Relaxed structures: P42/mnm V8N(100) on P21/c As2S3(010)

4 cells of V8N(100) on 2 of As2S3(010), with [010] along [100]; the film is strained by −1.7% and −3.0% in the plane and +2.7% along its normal. The learned potential PET-MAD placed the film on the substrate, for up to three pairs of terminations. DFT then relaxed up to 6 Å on each side of the interface, with the rest of the substrate held and the rest of the film rigid, and the same atoms of each slab alone.

The interface (32 As, 12 N, 48 S and 96 V atoms), relaxed in r2SCAN+rVV10:
188
Lattice="8.5155 0 0 -0.0884 11.4716 0 0 0 44.8" pbc="T T F"
S 0.107 9.723 6.96
S 4.365 9.723 6.96
S 0.158 4.653 7.055
S 4.416 4.653 7.055
As 1.598 11.314 7.636
As 5.856 11.314 7.636
As 1.663 3.079 7.737
As 5.921 3.079 7.737
S 2.47 7.175 7.96
S 6.727 7.175 7.96
S 0.378 1.438 8.682
S 4.636 1.438 8.682
As 3.75 8.818 8.938
As 8.007 8.818 8.938
As 3.77 5.612 8.997
As 8.028 5.612 8.997
S 2.23 10.385 9.585
S 6.487 10.385 9.585
S 2.284 4.006 9.71
S 6.541 4.006 9.71
S 2.025 7.484 11.768
S 6.282 7.484 11.768
S 2.08 1.14 11.947
S 6.338 1.14 11.947
As 0.55 5.888 12.498
As 4.808 5.888 12.498
As 0.57 2.692 12.621
As 4.828 2.692 12.621
S 3.926 10.07 12.765
S 8.184 10.07 12.765
S 1.842 4.334 13.601
S 6.099 4.334 13.601
As 2.655 8.428 13.744
As 6.912 8.428 13.744
As 2.724 0.152 13.868
As 6.981 0.152 13.868
S 4.164 6.875 14.418
S 8.422 6.875 14.418
S 4.198 1.748 14.598
S 8.455 1.748 14.598
S -0.028 9.724 16.572
S 4.229 9.724 16.572
S 0.005 4.596 16.752
S 4.263 4.596 16.752
As 1.446 11.32 17.302
As 5.704 11.32 17.302
As 1.515 3.043 17.426
As 5.772 3.043 17.426
S 2.328 7.137 17.57
S 6.585 7.137 17.57
S 0.243 1.402 18.405
S 4.501 1.402 18.405
As 3.599 8.779 18.549
As 7.857 8.779 18.549
As 3.619 5.584 18.672
As 7.877 5.584 18.672
S 2.09 10.332 19.223
S 6.347 10.332 19.223
S 2.145 3.988 19.403
S 6.403 3.988 19.403
S 2.176 7.064 21.3
S 0.353 2.459 21.734
S 5.524 7.336 21.687
S 3.162 0.947 22.15
As 4.024 5.967 22.125
As 0.146 6.643 22.185
As 7.632 4.288 22.261
As 2.356 2.964 22.498
S 6.294 0.114 22.689
As 4.595 0.907 23.991
S 0.376 5.173 23.978
As 3.617 9.515 24.276
S 5.277 4.128 24.51
S 3.502 6.587 24.696
As 1.42 8.162 24.651
As 6.822 10.986 24.74
S 7.51 2.367 24.824
S 6.812 7.917 24.945
S 1.526 11.21 24.896
S 2.188 2.71 25.016
V 4.509 2.479 26.019
V 4.574 8.131 26.124
V 4.574 11.064 26.114
V 4.569 5.328 26.227
V 6.662 3.862 26.435
V 6.657 1.096 26.527
V 0.165 5.325 26.468
V 2.371 1.001 26.649
V 0.282 2.468 26.613
V 0.112 8.149 26.644
V 6.531 9.546 26.573
V 2.286 9.618 26.589
V 0.057 10.991 26.574
V 6.586 6.616 26.721
V 2.268 6.751 26.744
V 2.262 3.935 26.889
N 3.427 2.453 27.608
N 3.352 8.187 27.577
N 3.34 11.05 27.565
N 3.342 5.335 27.682
V 4.376 1.017 28.582
V 6.56 2.451 28.622
V 4.37 3.883 28.608
V 4.333 6.77 28.628
V 4.294 9.631 28.579
V 6.479 11.063 28.649
V 6.523 5.267 28.678
V 6.491 8.171 28.687
V 0.089 1.009 28.777
V 0.071 3.878 28.781
V 0.034 6.745 28.784
V 0.009 9.617 28.788
V 2.048 2.432 29.001
V 1.985 8.211 28.98
V 1.974 11.043 28.958
V 1.994 5.341 29.057
V 6.306 1.011 30.686
V 6.283 3.871 30.687
V 6.248 6.746 30.708
V 6.226 9.618 30.703
V 4.341 2.442 30.909
V 4.318 5.311 30.934
V 4.294 8.188 30.928
V 4.272 11.054 30.906
V 2.315 1.008 31.022
V 2.29 3.881 31.048
V 2.267 6.769 31.031
V 2.244 9.628 31.015
V 0.02 11.06 31.041
V 0.102 2.448 31.068
V 0.068 5.32 31.077
V 0.049 8.194 31.064
N 7.642 1.015 32.06
N 7.62 3.883 32.06
N 7.598 6.751 32.06
N 7.576 9.619 32.06
V 4.469 1.01 33.087
V 6.66 2.442 33.073
V 4.447 3.878 33.087
V 6.638 5.31 33.073
V 4.425 6.746 33.087
V 6.616 8.178 33.073
V 4.403 9.614 33.087
V 6.594 11.046 33.073
V 2.409 2.453 33.194
V 2.387 5.321 33.194
V 2.365 8.189 33.194
V 2.343 11.057 33.194
V 0.469 1.02 33.421
V 0.446 3.888 33.421
V 0.424 6.756 33.421
V 0.402 9.624 33.421
V 4.663 2.448 35.127
V 4.641 5.316 35.127
V 4.619 8.183 35.127
V 4.597 11.051 35.127
V 6.68 1.015 35.334
V 6.658 3.883 35.334
V 6.636 6.751 35.334
V 6.614 9.619 35.334
V 0.23 2.448 35.426
V 0.208 5.316 35.426
V 0.186 8.184 35.426
V 0.164 11.052 35.426
V 2.411 1.011 35.488
V 2.389 3.879 35.488
V 2.367 6.747 35.488
V 2.345 9.615 35.488
N 3.314 2.45 36.583
N 3.292 5.317 36.583
N 3.269 8.185 36.583
N 3.247 11.053 36.583
V 4.503 1.022 37.283
V 4.481 3.89 37.283
V 4.459 6.757 37.283
V 4.437 9.625 37.283
V 6.608 2.45 37.432
V 6.586 5.318 37.432
V 6.564 8.186 37.432
V 6.542 11.054 37.432
V 0.158 1.011 37.489
V 0.136 3.879 37.489
V 0.114 6.747 37.489
V 0.091 9.615 37.489
V 1.97 2.446 37.913
V 1.948 5.314 37.913
V 1.926 8.181 37.913
V 1.903 11.05 37.913

The strained slab of P42/mnm V8N(100) alone (12 N and 96 V atoms), relaxed in r2SCAN+rVV10:
108
Lattice="8.5155 0 0 -0.0884 11.4716 0 0 0 25.6" pbc="T T F"
V 4.761 2.403 6.934
V 4.74 5.271 6.934
V 4.717 8.139 6.934
V 4.695 11.006 6.934
V 6.661 0.967 7.365
V 0.14 2.383 7.385
V 6.639 3.835 7.365
V 0.118 5.251 7.384
V 6.617 6.703 7.365
V 0.096 8.118 7.385
V 6.594 9.571 7.365
V 0.074 10.987 7.385
V 2.229 0.947 7.554
V 2.207 3.815 7.554
V 2.185 6.682 7.554
V 2.162 9.55 7.554
N 3.426 2.39 8.254
N 3.404 5.258 8.254
N 3.381 8.126 8.254
N 3.359 10.993 8.254
V 4.397 0.961 9.334
V 4.375 3.829 9.335
V 4.352 6.697 9.335
V 4.33 9.565 9.334
V 6.543 2.394 9.437
V 6.521 5.262 9.437
V 6.499 8.13 9.437
V 6.477 10.998 9.437
V 0.09 0.955 9.547
V 0.069 3.823 9.547
V 0.046 6.691 9.547
V 0.024 9.559 9.547
V 2.094 2.387 9.718
V 2.071 5.254 9.718
V 2.049 8.122 9.718
V 2.027 10.99 9.718
V 6.316 0.951 11.442
V 6.294 3.819 11.442
V 6.272 6.687 11.442
V 6.25 9.555 11.442
V 4.348 2.385 11.651
V 4.326 5.253 11.651
V 4.304 8.121 11.651
V 4.282 10.989 11.651
V 2.324 0.961 11.758
V 0.111 2.397 11.809
V 2.302 3.829 11.758
V 0.089 5.265 11.809
V 2.28 6.697 11.758
V 0.067 8.133 11.809
V 2.258 9.565 11.758
V 0.045 11.001 11.809
N 7.658 0.957 12.804
N 7.636 3.825 12.804
N 7.614 6.693 12.804
N 7.592 9.561 12.804
V 4.485 0.951 13.831
V 6.676 2.384 13.816
V 4.463 3.819 13.831
V 6.654 5.252 13.816
V 4.441 6.687 13.831
V 6.632 8.12 13.816
V 4.419 9.555 13.831
V 6.61 10.988 13.816
V 2.425 2.395 13.937
V 2.403 5.263 13.937
V 2.381 8.131 13.937
V 2.359 10.999 13.937
V 0.484 0.962 14.164
V 0.462 3.83 14.164
V 0.44 6.698 14.164
V 0.418 9.566 14.164
V 4.679 2.389 15.87
V 4.657 5.257 15.87
V 4.635 8.125 15.87
V 4.613 10.993 15.87
V 6.696 0.956 16.077
V 6.674 3.824 16.077
V 6.652 6.692 16.077
V 6.63 9.56 16.077
V 2.427 0.953 16.232
V 0.246 2.39 16.169
V 2.405 3.821 16.232
V 0.224 5.258 16.169
V 2.383 6.689 16.232
V 0.202 8.126 16.169
V 2.361 9.556 16.232
V 0.18 10.994 16.169
N 3.33 2.391 17.327
N 3.308 5.259 17.327
N 3.285 8.127 17.327
N 3.263 10.995 17.327
V 4.52 0.963 18.027
V 4.497 3.831 18.027
V 4.475 6.699 18.027
V 4.453 9.567 18.027
V 0.174 0.953 18.233
V 6.625 2.392 18.176
V 0.152 3.821 18.233
V 6.602 5.26 18.176
V 0.13 6.689 18.233
V 6.58 8.128 18.176
V 0.107 9.557 18.233
V 6.558 10.996 18.176
V 1.986 2.387 18.657
V 1.964 5.255 18.657
V 1.942 8.123 18.657
V 1.919 10.991 18.657

The interface (32 As, 12 N, 48 S and 96 V atoms), relaxed in r2SCAN+rVV10:
188
Lattice="8.5155 0 0 -0.0884 11.4716 0 0 0 44.8" pbc="T T F"
S 0.107 9.723 6.713
S 4.365 9.723 6.713
S 0.158 4.653 6.808
S 4.416 4.653 6.808
As 1.598 11.314 7.39
As 5.856 11.314 7.39
As 1.663 3.079 7.49
As 5.921 3.079 7.49
S 2.47 7.175 7.713
S 6.727 7.175 7.713
S 0.378 1.438 8.435
S 4.636 1.438 8.435
As 3.77 5.612 8.75
As 8.028 5.612 8.75
As 3.75 8.818 8.691
As 8.007 8.818 8.691
S 2.23 10.385 9.338
S 6.487 10.385 9.338
S 2.284 4.006 9.464
S 6.541 4.006 9.464
S 2.025 7.484 11.521
S 6.282 7.484 11.521
S 2.08 1.14 11.701
S 6.338 1.14 11.701
As 0.55 5.888 12.251
As 4.808 5.888 12.251
As 0.57 2.692 12.375
As 4.828 2.692 12.375
S 3.926 10.07 12.518
S 8.184 10.07 12.518
S 1.842 4.334 13.354
S 6.099 4.334 13.354
As 2.655 8.428 13.497
As 6.912 8.428 13.497
As 2.724 0.152 13.621
As 6.981 0.152 13.621
S 4.164 6.875 14.171
S 8.422 6.875 14.171
S 4.198 1.748 14.351
S 8.455 1.748 14.351
S -0.028 9.724 16.325
S 4.229 9.724 16.325
S 0.005 4.596 16.505
S 4.263 4.596 16.505
As 1.446 11.32 17.055
As 5.704 11.32 17.055
As 1.515 3.043 17.179
As 5.772 3.043 17.179
S 2.328 7.137 17.323
S 6.585 7.137 17.323
S 0.243 1.402 18.158
S 4.501 1.402 18.158
As 3.599 8.779 18.302
As 7.857 8.779 18.302
As 3.619 5.584 18.426
As 7.877 5.584 18.426
S 2.09 10.332 18.976
S 6.347 10.332 18.976
S 2.145 3.988 19.156
S 6.403 3.988 19.156
S 6.437 6.86 20.847
S 1.624 1.496 21.36
S 2.778 7.893 21.364
S 5.699 0.983 21.616
As 1.05 6.509 21.607
As 0.309 3.211 21.723
As 5.047 5.851 22.103
As 4.781 2.789 22.433
As 6.09 9.052 22.682
S 1.835 4.727 22.934
As 2.796 1.707 23.307
As 3.983 7.854 23.344
S 3.264 11.006 23.503
S 6.741 4.996 23.607
S 0.025 10.723 23.605
As 5.623 11.216 23.552
S 0.319 7.424 23.718
S 8.301 2.353 23.856
V 7.705 9.088 24.956
V 7.555 0.627 25.187
V 7.602 6.304 25.241
V 1.387 2.154 25.438
V 7.502 3.737 25.42
V 1.398 5.039 25.402
V 1.659 7.907 25.393
V 1.513 10.751 25.37
S 5.895 7.792 25.622
S 5.709 2.151 25.716
N 2.494 0.73 26.243
N 2.449 3.602 26.17
N 2.564 6.42 26.191
N 2.617 9.347 26.215
V 3.272 2.18 27.312
V 3.24 4.979 27.339
V 5.523 9.368 27.255
V 5.542 0.632 27.426
V 5.527 6.371 27.371
V 3.29 7.879 27.382
V 7.591 7.876 27.434
V 7.54 10.697 27.362
V 3.212 10.806 27.368
V 7.556 2.119 27.485
V 5.521 3.63 27.466
V 7.594 5.021 27.533
V 1.015 0.711 27.595
V 1.012 3.572 27.628
V 1.057 6.473 27.596
V 1.055 9.304 27.566
V 5.271 2.118 29.379
V 5.254 5.015 29.408
V 5.264 7.872 29.353
V 5.228 10.703 29.373
V 3.322 0.697 29.613
V 3.29 3.561 29.613
V 3.293 6.441 29.625
V 3.273 9.307 29.618
V 7.595 0.706 29.704
V 1.258 2.141 29.686
V 7.579 3.572 29.741
V 1.255 5.011 29.69
V 7.573 6.443 29.716
V 1.248 7.885 29.665
V 7.544 9.306 29.677
V 1.213 10.744 29.659
N 6.619 2.126 30.731
N 6.608 5.006 30.741
N 6.586 7.874 30.721
N 6.569 10.729 30.723
V 5.657 0.691 31.729
V 3.444 2.126 31.744
V 5.635 3.559 31.729
V 3.422 4.994 31.744
V 5.613 6.427 31.729
V 3.4 7.862 31.744
V 5.591 9.295 31.729
V 3.378 10.73 31.744
V 1.396 0.708 31.856
V 1.374 3.576 31.856
V 1.352 6.444 31.856
V 1.329 9.312 31.856
V 7.946 2.143 32.102
V 7.924 5.011 32.102
V 7.902 7.878 32.102
V 7.88 10.746 32.102
V 3.677 0.701 33.77
V 3.655 3.569 33.77
V 3.633 6.436 33.77
V 3.611 9.304 33.77
V 5.675 2.135 33.983
V 5.652 5.003 33.983
V 5.63 7.871 33.983
V 5.608 10.739 33.983
V 1.377 2.13 34.147
V 1.355 4.998 34.147
V 1.333 7.866 34.147
V 1.311 10.734 34.147
V 7.757 0.701 34.151
V 7.735 3.569 34.151
V 7.713 6.437 34.151
V 7.691 9.305 34.151
N 2.32 0.702 35.163
N 2.297 3.57 35.163
N 2.275 6.438 35.163
N 2.253 9.305 35.163
V 5.576 0.704 36.09
V 3.441 2.139 36.081
V 5.554 3.572 36.09
V 3.419 5.007 36.081
V 5.532 6.44 36.09
V 3.397 7.875 36.081
V 5.51 9.307 36.09
V 3.374 10.743 36.081
V 7.67 2.129 36.285
V 7.648 4.997 36.285
V 7.626 7.865 36.285
V 7.604 10.733 36.285
V 1.139 0.698 36.643
V 1.117 3.565 36.643
V 1.094 6.433 36.643
V 1.072 9.301 36.643
V 3.536 0.711 38.116
V 5.491 2.135 38.055
V 3.514 3.579 38.116
V 5.469 5.003 38.055
V 3.492 6.447 38.116
V 5.447 7.871 38.055
V 3.47 9.315 38.116
V 5.425 10.739 38.055

The strained slab of P42/mnm V8N(100) alone (12 N and 96 V atoms), relaxed in r2SCAN+rVV10:
108
Lattice="8.5155 0 0 -0.0884 11.4716 0 0 0 25.6" pbc="T T F"
V 7.661 0.67 6.537
V 1.233 2.122 6.543
V 7.639 3.538 6.537
V 1.211 4.99 6.543
V 7.617 6.406 6.537
V 1.189 7.858 6.543
V 7.595 9.274 6.537
V 1.167 10.725 6.543
N 2.498 0.694 7.107
N 2.476 3.562 7.107
N 2.454 6.43 7.107
N 2.432 9.298 7.107
V 5.527 0.696 8.237
V 3.295 2.134 8.23
V 5.506 3.564 8.236
V 3.273 5.002 8.23
V 5.483 6.432 8.237
V 3.251 7.87 8.23
V 5.461 9.3 8.237
V 3.228 10.738 8.23
V 7.623 2.122 8.488
V 7.601 4.99 8.488
V 7.579 7.858 8.488
V 7.557 10.726 8.488
V 1.107 0.694 8.63
V 1.085 3.562 8.63
V 1.063 6.43 8.63
V 1.041 9.298 8.63
V 5.323 2.122 10.275
V 5.301 4.99 10.275
V 5.279 7.858 10.275
V 5.256 10.726 10.275
V 3.382 0.691 10.528
V 3.36 3.559 10.528
V 3.338 6.427 10.528
V 3.315 9.295 10.528
V 7.647 0.7 10.72
V 1.326 2.135 10.669
V 7.625 3.567 10.72
V 1.304 5.003 10.669
V 7.603 6.435 10.72
V 1.282 7.871 10.669
V 7.58 9.303 10.72
V 1.259 10.739 10.669
N 6.632 2.127 11.676
N 6.609 4.995 11.676
N 6.587 7.863 11.676
N 6.565 10.731 11.676
V 5.677 0.686 12.68
V 3.464 2.122 12.695
V 5.655 3.554 12.68
V 3.442 4.989 12.695
V 5.633 6.422 12.68
V 3.42 7.857 12.695
V 5.61 9.29 12.68
V 3.398 10.725 12.695
V 1.416 0.704 12.807
V 1.393 3.572 12.807
V 1.371 6.44 12.807
V 1.349 9.307 12.807
V 7.966 2.138 13.053
V 7.944 5.006 13.053
V 7.922 7.874 13.053
V 7.9 10.742 13.053
V 3.697 0.696 14.721
V 3.675 3.564 14.721
V 3.652 6.432 14.721
V 3.63 9.3 14.721
V 5.694 2.131 14.934
V 5.672 4.999 14.934
V 5.65 7.867 14.934
V 5.628 10.734 14.934
V 7.777 0.696 15.102
V 1.397 2.126 15.098
V 7.755 3.564 15.102
V 1.375 4.994 15.098
V 7.733 6.432 15.102
V 1.353 7.862 15.098
V 7.711 9.3 15.102
V 1.331 10.73 15.098
N 2.339 0.697 16.114
N 2.317 3.565 16.114
N 2.295 6.433 16.114
N 2.273 9.301 16.114
V 5.596 0.699 17.041
V 3.461 2.135 17.032
V 5.574 3.567 17.041
V 3.438 5.003 17.032
V 5.551 6.435 17.041
V 3.416 7.87 17.032
V 5.529 9.303 17.041
V 3.394 10.738 17.032
V 7.69 2.125 17.236
V 7.668 4.993 17.236
V 7.646 7.86 17.236
V 7.623 10.728 17.236
V 1.158 0.693 17.594
V 1.136 3.561 17.594
V 1.114 6.429 17.594
V 1.092 9.297 17.594
V 5.511 2.131 19.006
V 5.489 4.998 19.006
V 5.467 7.866 19.006
V 5.445 10.734 19.006
V 3.556 0.706 19.067
V 3.534 3.574 19.067
V 3.512 6.442 19.067
V 3.49 9.31 19.067
